Relaxed surfaces of Re3Se4H (P-1)

Miller indices refer to the conventional cell with roughly a = 6.7 Å, b = 6.6 Å, c = 8.4 Å, alpha = 63.0°, beta = 76.9°, gamma = 86.3°. A slab's termination, or an adsorbate's site, needn't be the most stable one. Unless it was free, the lattice is the bulk crystal's, which may come from another functional.

A (001) slab (4 H, 12 Re and 16 Se atoms), relaxed in r2SCAN+rVV10:
32
Lattice="6.6012 0 0 0.4581 6.5961 0 0 0 28.5996" pbc="T T F"
H 0.837 0.857 7.264
Se 6.326 4.997 8.053
Se 4.939 1.767 8.655
Re 0.454 0.456 8.846
Se 2.974 5.621 8.995
Se 1.76 2.422 9.694
Re 5.329 6.239 10.008
Re 0.929 4.839 10.273
Re 6.126 1.764 10.885
Re 1.728 0.362 11.152
Se 5.295 4.181 11.473
Se 4.084 0.976 12.153
Re 6.604 6.146 12.315
Se 2.119 4.833 12.504
Se 0.732 1.613 13.098
H 6.22 5.739 13.903
H 4.499 2.707 14.696
Se 2.928 0.236 15.502
Se 1.999 3.613 16.095
Re 4.115 2.3 16.284
Se 6.177 0.873 16.446
Se 5.424 4.265 17.126
Re 1.931 1.487 17.448
Re 4.135 0.085 17.715
Re 3.189 3.607 18.327
Re 5.39 2.207 18.592
Se 2.358 6.023 18.905
Se 1.143 2.825 19.604
Re 3.206 1.393 19.753
Se 5.322 0.083 19.945
Se 4.393 3.448 20.546
H 2.823 0.992 21.336
